Relaxed surfaces of YIr4Si4Na2 (I4/mmm)

Miller indices refer to the conventional cell with roughly a = 4.1 Å, c = 23.8 Å. A slab's termination, or an adsorbate's site, needn't be the most stable one. Unless it was free, the lattice is the bulk crystal's, which may come from another functional.

A (001) slab (4 Ir, 2 Na, 4 Si and 1 Y atoms), relaxed in r2SCAN:
11
Lattice="4.0855 0 0 0 4.0855 0 0 0 24.9593" pbc="T T F"
Na 0 0 7.677
Si 2.043 2.043 8.786
Ir 2.043 0 10.047
Ir 0 2.043 10.047
Si 0 0 11.263
Y 2.043 2.043 12.48
Si 0 0 13.696
Ir 2.043 0 14.913
Ir 0 2.043 14.913
Si 2.043 2.043 16.173
Na 0 0 17.282

A (100) slab (24 Ir, 12 Na, 24 Si and 6 Y atoms), relaxed in r2SCAN:
66
Lattice="4.0855 0 0 0 23.4191 0 0 0 25.5139" pbc="T T F"
Na 0 7.238 7.093
Na 0 16.181 7.093
Si 0 3.054 7.343
Si 0 10.441 7.315
Si 0 12.978 7.315
Si 0 20.365 7.343
Y 0 0 7.461
Ir 2.043 9.426 7.643
Ir 2.043 13.993 7.643
Ir 2.043 2.22 7.823
Ir 2.043 21.199 7.823
Y 2.043 11.71 9.354
Na 2.043 4.695 9.454
Si 2.043 8.06 9.537
Si 2.043 15.36 9.537
Na 2.043 18.724 9.454
Ir 0 9.263 9.57
Ir 0 14.156 9.57
Ir 0 2.341 9.824
Ir 0 21.078 9.824
Si 2.043 1.207 9.886
Si 2.043 22.212 9.886
Na 0 6.851 11.597
Ir 2.043 9.28 11.612
Si 0 10.479 11.581
Si 0 12.94 11.581
Ir 2.043 14.139 11.612
Na 0 16.568 11.597
Y 0 0 11.838
Si 0 3.668 11.807
Si 0 19.751 11.807
Ir 2.043 2.461 11.893
Ir 2.043 20.958 11.893
Ir 0 9.249 13.621
Ir 0 14.17 13.621
Si 2.043 8.042 13.707
Y 2.043 11.71 13.676
Si 2.043 15.377 13.707
Si 2.043 1.231 13.933
Ir 0 2.43 13.902
Na 2.043 4.859 13.916
Na 2.043 18.56 13.916
Ir 0 20.989 13.902
Si 2.043 22.188 13.933
Si 0 10.503 15.628
Si 0 12.916 15.628
Ir 2.043 9.369 15.69
Ir 2.043 14.05 15.69
Ir 2.043 2.447 15.944
Ir 2.043 20.973 15.944
Si 0 3.65 15.977
Si 0 19.769 15.977
Na 0 7.015 16.06
Na 0 16.404 16.06
Y 0 0 16.159
Ir 0 9.489 17.691
Ir 0 13.93 17.691
Ir 0 2.284 17.871
Ir 0 21.136 17.871
Y 2.043 11.71 18.053
Si 2.043 1.269 18.199
Si 2.043 8.655 18.171
Si 2.043 14.764 18.171
Si 2.043 22.15 18.199
Na 2.043 4.471 18.421
Na 2.043 18.948 18.421

A (114) slab (16 Ir, 8 Na, 16 Si and 4 Y atoms), relaxed in r2SCAN:
44
Lattice="5.7778 0 0 2.8889 13.0574 0 0 0 24.9792" pbc="T T F"
Na 2.889 3.078 6.492
Si 5.778 3.285 7.71
Si 2.889 11.045 8.113
Na 5.778 6.473 8.586
Ir 1.442 1.757 8.651
Ir 4.336 1.757 8.651
Y 5.778 12.204 8.656
Ir 4.344 9.429 8.869
Ir 7.211 9.429 8.869
Si 5.778 0.074 9.302
Si 2.889 7.634 9.328
Si 2.889 2.113 10.427
Si 5.778 9.572 10.686
Na 5.778 3.114 10.853
Ir 1.45 0.33 11.214
Ir 4.328 0.33 11.214
Na 2.889 5.014 11.228
Ir 4.337 7.764 11.233
Ir 7.218 7.764 11.233
Y 2.889 10.613 11.172
Si 5.778 5.987 11.91
Si 5.778 11.65 11.901
Si 5.778 0.679 13.069
Si 2.889 8.073 13.078
Ir 4.329 11.96 13.746
Ir 7.226 11.96 13.746
Na 2.889 1.652 13.751
Ir 1.45 6.336 13.765
Ir 4.328 6.336 13.765
Y 5.778 9.11 13.807
Na 5.778 3.552 14.126
Si 2.889 10.151 14.293
Si 2.889 4.553 14.552
Si 5.778 6.592 15.677
Si 5.778 12.089 15.651
Ir 4.322 10.295 16.111
Ir 7.233 10.295 16.111
Ir 1.442 4.909 16.328
Ir 4.336 4.909 16.328
Y 2.889 7.52 16.324
Na 5.778 0.193 16.393
Si 5.778 8.679 16.867
Si 5.778 3.38 17.269
Na 2.889 3.588 18.488

A (101) slab (12 Ir, 6 Na, 12 Si and 3 Y atoms), relaxed in r2SCAN with the first 11 atoms held:
33
Lattice="4.0855 0 0 -2.0428 11.8864 0 0 0 26.8278" pbc="T T F"
Si 2.043 6.837 11.675
Ir 0 8.088 11.893
Y 2.043 10.482 12.311
Ir 2.043 0.99 12.728
Si 0 2.241 12.946
Na 0 5.373 13.493
Ir 2.043 7.737 13.905
Si 0 8.927 14.113
Si 0 11.335 14.533
Ir 0 0.639 14.741
Na 2.043 3.002 15.153
Si 2.043 8.44 7.291
Ir 0 9.013 7.947
Y 2.043 11.356 8.024
Si 0 2.491 8.464
Ir 2.043 1.552 8.742
Na 0 6.239 8.942
Ir 2.043 8.515 9.904
Si 0 9.646 10.148
Si 2.043 0.135 10.553
Ir 0 1.279 10.727
Na 2.043 3.653 10.875
Si 2.043 6.177 15.722
Ir 0 7.375 15.897
Y 2.043 9.703 16.524
Ir 2.043 0.265 16.741
Si 0 1.443 17.017
Na 0 4.829 17.772
Ir 2.043 7.141 17.837
Si 0 8.087 18.329
Ir 2.043 11.616 18.607
Si 0 10.568 18.769
Na 2.043 1.58 19.617

A (118) slab (20 Ir, 10 Na, 20 Si and 5 Y atoms), relaxed in r2SCAN:
55
Lattice="5.7778 0 0 2.8889 16.4513 0 0 0 26.1973" pbc="T T F"
Na 5.778 5.605 7.497
Si 2.889 9.833 8.33
Si 2.889 6.214 8.431
Ir 1.441 8.063 8.553
Ir 4.337 8.063 8.553
Y 5.778 10.752 9.17
Na 2.889 3.165 9.48
Si 2.889 14.915 9.48
Na 5.778 15.785 9.727
Ir 4.34 13.202 9.972
Ir 7.216 13.202 9.972
Si 2.889 11.416 10.112
Si 5.778 3.848 10.336
Ir 1.448 5.748 10.302
Ir 4.329 5.748 10.302
Si 5.778 7.63 10.316
Y 2.889 8.465 11.126
Na 5.778 0.866 11.445
Si 5.778 13.033 11.782
Ir 4.338 11.093 11.998
Ir 7.218 11.093 11.998
Si 5.778 9.243 12.125
Ir 1.448 3.612 12.217
Ir 4.33 3.612 12.217
Si 2.889 5.495 12.183
Si 2.889 1.693 12.304
Na 2.889 13.762 12.541
Y 5.778 6.305 13.099
Na 5.778 15.299 13.656
Si 2.889 10.918 13.893
Si 2.889 7.116 14.014
Ir 4.33 8.999 13.981
Ir 7.226 8.999 13.981
Si 5.778 3.368 14.073
Ir 1.44 1.518 14.199
Ir 4.338 1.518 14.199
Si 2.889 16.029 14.415
Na 5.778 11.745 14.752
Y 2.889 4.145 15.071
Si 5.778 4.981 15.882
Ir 1.448 6.863 15.896
Ir 4.329 6.863 15.896
Si 5.778 8.762 15.861
Si 2.889 1.194 16.086
Ir 4.327 15.86 16.225
Ir 7.229 15.86 16.225
Na 2.889 13.277 16.47
Na 2.889 9.445 16.717
Si 5.778 14.147 16.717
Y 5.778 1.859 17.027
Ir 1.441 4.547 17.644
Ir 4.337 4.547 17.644
Si 2.889 6.397 17.767
Si 2.889 2.777 17.868
Na 5.778 7.005 18.7

A (301) slab (32 Ir, 16 Na, 32 Si and 8 Y atoms), relaxed in r2SCAN with the first 34 atoms held:
88
Lattice="4.0855 0 0 -2.0428 35.1879 0 0 0 25.9918" pbc="T T F"
Na 0 6.631 10.983
Ir 2.043 9.026 11.123
Si 0 10.232 11.193
Si 0 12.673 11.335
Ir 2.043 13.879 11.405
Na 0 16.274 11.544
Si 0 19.449 11.729
Ir 2.043 20.716 11.802
Y 0 23.142 11.943
Ir 2.043 25.569 12.085
Si 0 26.836 12.158
Na 0 30.011 12.343
Ir 2.043 32.406 12.482
Si 0 33.612 12.552
Si 2.043 0.865 12.694
Ir 0 2.071 12.764
Na 2.043 4.466 12.904
Si 2.043 7.64 13.088
Ir 0 8.908 13.162
Y 2.043 11.334 13.303
Ir 0 13.76 13.444
Si 2.043 15.028 13.518
Na 2.043 18.202 13.702
Ir 0 20.597 13.842
Si 2.043 21.803 13.912
Si 2.043 24.244 14.054
Ir 0 25.45 14.124
Na 2.043 27.845 14.263
Si 2.043 31.02 14.448
Ir 0 32.287 14.521
Y 2.043 34.714 14.663
Ir 2.043 1.952 14.804
Si 0 3.219 14.877
Na 0 6.394 15.062
Si 0 20.527 7.196
Y 0 23.506 7.593
Si 0 26.556 7.662
Ir 2.043 21.176 7.777
Na 0 30.682 7.782
Ir 2.043 25.67 8.057
Na 2.043 4.342 8.331
Si 0 33.822 8.259
Si 2.043 1.153 8.405
Ir 2.043 32.799 8.527
Si 2.043 8.493 8.626
Ir 0 2.138 8.792
Y 2.043 11.598 8.958
Si 2.043 14.72 9
Ir 0 9.271 9.127
Na 2.043 18.54 9.111
Ir 0 13.865 9.394
Ir 0 20.911 9.777
Si 2.043 22.063 9.89
Na 2.043 28.008 9.916
Si 2.043 24.471 10.021
Ir 0 25.629 10.062
Si 2.043 31.328 10.327
Y 2.043 34.962 10.391
Ir 0 32.525 10.452
Ir 2.043 2.187 10.734
Si 0 3.392 10.75
Ir 2.043 8.841 15.195
Si 0 9.999 15.221
Si 0 12.412 15.354
Ir 2.043 13.557 15.475
Si 0 19.261 15.841
Na 0 15.879 15.915
Ir 2.043 20.467 15.868
Y 0 22.866 16.211
Ir 2.043 25.31 16.154
Si 0 26.511 16.291
Ir 2.043 32.3 16.422
Ir 0 1.698 16.676
Na 0 29.988 16.662
Si 0 33.339 16.756
Si 2.043 0.637 16.905
Ir 0 8.807 17.183
Na 2.043 3.855 17.388
Ir 0 13.293 17.469
Si 2.043 7.933 17.568
Y 2.043 11.032 17.657
Ir 0 20.492 17.811
Si 2.043 14.107 17.972
Ir 0 25.001 18.071
Si 2.043 21.474 18.209
Na 2.043 18.328 18.314
Si 2.043 23.98 18.358
Na 2.043 26.939 18.886

A (102) slab (24 Ir, 12 Na, 24 Si and 6 Y atoms), relaxed in r2SCAN with the first 30 atoms held:
66
Lattice="4.0855 0 0 0 24.8036 0 0 0 28.892" pbc="T T F"
Ir 2.043 6.069 11.926
Ir 2.043 18.471 11.926
Si 2.043 12.53 12.016
Si 0 7.21 12.324
Na 2.043 1.195 12.389
Y 0 20.766 12.726
Si 0 9.518 13.129
Na 2.043 15.533 13.064
Si 2.043 4.198 13.436
Ir 2.043 10.659 13.527
Ir 2.043 23.061 13.527
Ir 0 5.396 13.854
Ir 0 17.798 13.854
Si 0 24.259 13.945
Na 0 12.924 14.317
Si 2.043 18.939 14.252
Y 2.043 7.691 14.655
Na 0 2.458 14.993
Si 2.043 21.247 15.058
Si 0 15.927 15.365
Ir 0 9.986 15.456
Ir 0 22.388 15.456
Ir 2.043 4.723 15.783
Ir 2.043 17.125 15.783
Si 2.043 11.184 15.874
Si 0 5.864 16.181
Na 2.043 24.653 16.246
Y 0 19.42 16.584
Na 2.043 14.187 16.922
Si 0 8.173 16.987
Si 0 19.706 7.426
Ir 2.043 20.134 8.182
Y 0 22.442 8.662
Na 2.043 17.329 8.911
Si 2.043 6.634 9.354
Si 0 0.534 9.639
Ir 2.043 24.359 9.736
Ir 0 19.304 10.02
Ir 0 7.112 10.083
Na 0 14.072 10.381
Na 0 4.103 10.542
Si 2.043 20.343 10.471
Y 2.043 9.417 10.633
Si 2.043 22.613 11.241
Si 0 17.351 11.416
Ir 0 23.71 11.613
Ir 0 11.436 11.756
Si 2.043 2.873 17.297
Ir 2.043 9.285 17.377
Ir 2.043 21.716 17.362
Ir 0 16.538 17.612
Ir 0 4.022 17.671
Si 0 22.823 17.843
Si 2.043 17.472 18.205
Na 0 11.421 18.334
Y 2.043 6.209 18.733
Si 2.043 19.792 19.047
Na 0 1.192 19.115
Ir 0 20.846 19.087
Ir 0 8.529 19.304
Ir 2.043 3.451 19.543
Si 2.043 9.599 19.755
Si 0 4.304 20.184
Na 2.043 22.46 20.438
Si 0 6.654 21.033
Ir 2.043 7.721 21.086

A (301) slab (32 Ir, 16 Na, 32 Si and 8 Y atoms), relaxed in r2SCAN with the first 34 atoms held:
88
Lattice="4.0855 0 0 -2.0428 35.1879 0 0 0 26.0371" pbc="T T F"
Si 2.043 7.878 10.975
Ir 0 9.145 11.049
Y 2.043 11.571 11.19
Ir 0 13.997 11.331
Si 2.043 15.265 11.405
Na 2.043 18.439 11.589
Ir 0 20.835 11.729
Si 2.043 22.04 11.799
Si 2.043 24.482 11.941
Ir 0 25.687 12.011
Na 2.043 28.082 12.15
Si 2.043 31.257 12.335
Ir 0 32.524 12.408
Y 2.043 34.951 12.55
Ir 2.043 2.189 12.691
Si 0 3.456 12.764
Na 0 6.631 12.949
Ir 2.043 9.026 13.088
Si 0 10.232 13.158
Si 0 12.673 13.3
Ir 2.043 13.879 13.37
Na 0 16.274 13.51
Si 0 19.449 13.694
Ir 2.043 20.716 13.768
Y 0 23.142 13.909
Ir 2.043 25.569 14.05
Si 0 26.836 14.124
Na 0 30.011 14.308
Ir 2.043 32.406 14.448
Si 0 33.612 14.518
Si 2.043 0.865 14.66
Ir 0 2.071 14.73
Na 2.043 4.466 14.869
Si 2.043 7.64 15.054
Si 2.043 22.268 7.529
Na 2.043 27.914 7.512
Si 2.043 24.772 7.672
Ir 0 21.223 7.772
Si 2.043 32.151 7.878
Ir 0 25.769 8.05
Y 0 0.017 8.17
Si 0 3.089 8.246
Na 0 7.324 8.393
Ir 0 32.945 8.384
Ir 2.043 2.214 8.642
Si 0 10.463 8.947
Na 0 16.259 9.023
Si 0 12.945 9.092
Ir 2.043 9.404 9.179
Ir 2.043 13.975 9.439
Si 0 19.778 9.581
Y 0 23.369 9.592
Ir 2.043 20.968 9.699
Na 0 30.382 9.942
Ir 2.043 25.815 9.99
Si 0 27.02 10.011
Ir 2.043 32.71 10.378
Na 2.043 4.599 10.481
Si 0 33.859 10.49
Si 2.043 1.08 10.635
Ir 0 2.235 10.651
Ir 0 8.871 15.099
Ir 0 13.742 15.404
Y 2.043 11.287 15.456
Si 2.043 14.935 15.541
Ir 0 20.67 15.794
Si 2.043 21.823 15.831
Na 2.043 18.3 15.973
Si 2.043 24.229 15.97
Ir 0 25.379 16.071
Na 2.043 27.706 16.547
Ir 0 32.402 16.468
Ir 2.043 1.799 16.732
Si 2.043 31.472 16.808
Y 2.043 34.684 16.883
Ir 2.043 8.887 17.03
Si 0 2.594 17.231
Ir 2.043 13.433 17.321
Si 0 9.883 17.414
Na 0 6.673 17.474
Si 0 12.408 17.582
Ir 2.043 20.665 17.809
Na 0 15.518 18.083
Ir 2.043 25.146 18.073
Si 0 19.827 18.233
Y 0 22.888 18.268
Si 0 25.939 18.586
Na 0 30.37 18.64

A (116) slab (20 Ir, 10 Na, 20 Si and 5 Y atoms), relaxed in r2SCAN:
55
Lattice="5.7778 0 0 0 14.568 0 0 0 26.043" pbc="T T F"
Na 2.889 13.751 6.798
Na 2.889 4.378 7.632
Si 0 8.733 7.769
Si 0 13.988 8.129
Ir 1.449 7.016 8.26
Ir 4.329 7.016 8.26
Si 0 5.171 8.425
Y 2.889 9.782 8.49
Ir 1.441 12.352 8.871
Ir 4.337 12.352 8.871
Si 0 10.596 9.268
Na 0 2.143 9.768
Si 2.889 6.856 10.068
Ir 1.436 4.997 10.347
Ir 4.342 4.997 10.347
Si 2.889 3.14 10.682
Y 0 7.815 10.734
Si 2.889 12.446 10.683
Ir 1.453 10.551 11.185
Ir 4.325 10.551 11.185
Na 0 13.327 11.296
Si 2.889 8.732 11.605
Na 2.889 0.441 12.228
Si 0 5.041 12.247
Ir 1.437 3.184 12.568
Ir 4.341 3.184 12.568
Si 0 1.315 12.969
Y 2.889 5.975 13.022
Si 0 10.635 13.074
Ir 1.437 8.765 13.475
Ir 4.341 8.765 13.475
Si 0 6.909 13.796
Na 2.889 11.509 13.815
Si 2.889 3.217 14.438
Na 0 13.19 14.747
Ir 1.453 1.398 14.858
Ir 4.325 1.398 14.858
Y 0 4.134 15.309
Si 2.889 8.809 15.361
Si 2.889 14.071 15.36
Ir 1.436 6.953 15.696
Ir 4.342 6.953 15.696
Si 2.889 5.093 15.975
Na 0 9.806 16.275
Si 0 1.353 16.775
Ir 1.441 14.165 17.172
Ir 4.337 14.165 17.172
Y 2.889 2.168 17.553
Si 0 6.779 17.618
Ir 1.449 4.933 17.783
Ir 4.329 4.933 17.783
Si 0 12.529 17.914
Si 0 3.216 18.274
Na 2.889 7.572 18.411
Na 2.889 12.766 19.245

A (101) slab (32 Ir, 16 Na, 32 Si and 8 Y atoms), relaxed in r2SCAN:
88
Lattice="4.0855 0 0 -2.0428 35.1879 0 0 0 26.0345" pbc="T T F"
Si 0 13.884 6.808
Na 0 16.888 7.318
Ir 2.043 14.411 7.475
Na 2.043 3.273 7.904
Si 0 20.636 8.04
Si 2.043 9 8.206
Y 0 23.663 8.544
Si 2.043 0.32 8.576
Ir 2.043 21.433 8.614
Na 0 29.904 8.664
Ir 0 1.351 8.795
Ir 0 9.763 8.771
Y 2.043 11.934 8.789
Si 0 26.707 8.87
Si 0 33.024 8.898
Ir 2.043 25.783 9.222
Ir 0 14.401 9.402
Ir 2.043 32.077 9.364
Si 2.043 15.573 9.533
Na 2.043 18.782 9.911
Na 0 7.083 10.13
Si 0 2.963 10.475
Ir 0 21.04 10.577
Ir 2.043 1.79 10.686
Ir 2.043 9.372 10.734
Si 2.043 22.157 10.798
Y 2.043 34.535 10.819
Si 0 10.518 10.945
Si 2.043 24.541 11.147
Si 0 12.936 11.245
Ir 0 25.672 11.24
Na 2.043 27.972 11.223
Ir 0 32.177 11.305
Ir 2.043 14.105 11.433
Si 2.043 31.007 11.419
Na 0 16.453 11.733
Na 2.043 4.482 12.393
Si 0 19.453 12.367
Si 2.043 7.797 12.589
Ir 2.043 20.627 12.598
Ir 0 2.03 12.702
Ir 0 8.97 12.736
Si 2.043 0.857 12.856
Y 0 23.079 12.923
Y 2.043 11.397 13.111
Si 0 33.619 13.179
Ir 2.043 25.506 13.298
Ir 2.043 32.447 13.333
Ir 0 13.85 13.436
Si 0 26.679 13.445
Na 0 29.994 13.641
Si 2.043 15.023 13.668
Na 2.043 18.024 14.302
Si 0 3.469 14.616
Ir 0 20.371 14.602
Ir 2.043 2.299 14.729
Na 0 6.504 14.811
Ir 2.043 8.804 14.795
Si 2.043 21.54 14.789
Si 0 9.936 14.888
Si 2.043 23.959 15.089
Si 0 12.32 15.237
Y 2.043 35.129 15.215
Ir 0 25.105 15.301
Ir 0 32.686 15.348
Ir 2.043 13.436 15.457
Si 2.043 31.514 15.56
Na 2.043 27.393 15.905
Na 0 15.695 16.123
Si 0 18.904 16.501
Ir 2.043 20.075 16.632
Ir 0 2.4 16.671
Ir 0 8.693 16.812
Si 2.043 1.453 17.136
Si 2.043 7.77 17.164
Y 0 22.543 17.246
Ir 2.043 33.125 17.24
Ir 2.043 24.713 17.264
Na 2.043 4.572 17.37
Ir 0 13.043 17.42
Y 2.043 10.814 17.49
Si 0 34.156 17.458
Si 0 25.476 17.829
Si 2.043 13.84 17.995
Na 0 31.203 18.131
Ir 0 20.066 18.559
Na 2.043 17.589 18.717
Si 2.043 20.592 19.227

A (305) slab (32 Ir, 16 Na, 32 Si and 8 Y atoms), relaxed in r2SCAN with the first 39 atoms held:
88
Lattice="4.0855 0 0 -2.0428 36.5833 0 0 0 28.1269" pbc="T T F"
Na 0 4.325 11.911
Ir 2.043 19.013 11.928
Ir 0 11.867 11.977
Na 2.043 26.555 11.993
Si 2.043 13.086 12.331
Si 0 34.906 12.294
Ir 2.043 6.629 12.581
Y 0 21.347 12.606
Ir 2.043 36.065 12.631
Si 0 7.789 12.919
Si 2.043 29.609 12.881
Na 2.043 16.139 13.219
Ir 0 30.828 13.235
Na 2.043 1.786 13.301
Ir 2.043 23.681 13.285
Si 0 10.137 13.601
Si 0 24.9 13.639
Ir 2.043 11.296 13.938
Ir 0 18.443 13.889
Y 2.043 33.161 13.914
Si 2.043 4.84 14.188
Si 2.043 19.603 14.226
Ir 0 6.058 14.543
Na 0 27.953 14.527
Na 0 13.6 14.608
Ir 0 35.495 14.592
Si 0 0.131 14.947
Si 2.043 21.951 14.909
Y 2.043 8.392 15.221
Ir 0 23.111 15.246
Ir 2.043 30.257 15.197
Si 0 16.654 15.496
Si 0 31.417 15.534
Na 0 3.184 15.835
Ir 0 10.726 15.9
Ir 2.043 17.873 15.851
Na 2.043 25.414 15.916
Si 0 33.765 16.217
Si 2.043 11.945 16.254
Si 0 20.012 7.372
Ir 2.043 20.487 8.102
Y 0 22.817 8.449
Si 2.043 31.714 8.709
Na 2.043 17.725 8.97
Si 0 25.754 9.29
Ir 2.043 24.779 9.432
Ir 0 32.217 9.416
Y 2.043 34.545 9.743
Si 2.043 6.898 10.019
Ir 0 19.746 9.98
Na 0 29.309 10.087
Si 2.043 20.808 10.377
Si 0 0.926 10.539
Na 0 14.513 10.61
Ir 0 7.464 10.691
Ir 0 36.562 10.707
Si 2.043 23.114 11.026
Y 2.043 9.763 11.101
Ir 0 24.228 11.34
Ir 2.043 31.48 11.306
Si 0 17.873 11.482
Si 0 32.576 11.673
Ir 2.043 5.596 16.405
Ir 2.043 34.889 16.552
Y 0 20.103 16.691
Si 2.043 28.491 16.809
Si 0 6.566 16.936
Ir 0 29.657 17.121
Ir 2.043 22.517 17.192
Na 2.043 0.481 17.383
Na 2.043 15.102 17.366
Si 0 8.937 17.637
Ir 2.043 10.021 17.641
Si 0 23.653 17.603
Ir 0 17.391 17.717
Y 2.043 31.891 18.071
Si 2.043 18.296 18.312
Ir 0 34.234 18.515
Na 0 26.908 18.719
Na 0 11.674 18.915
Si 2.043 35.329 18.905
Si 2.043 20.71 19.025
Ir 0 21.767 18.982
Ir 2.043 29.18 19.022
Si 0 30.062 19.621
Na 2.043 23.487 20.202
Ir 2.043 33.525 20.336
Si 0 32.454 20.351
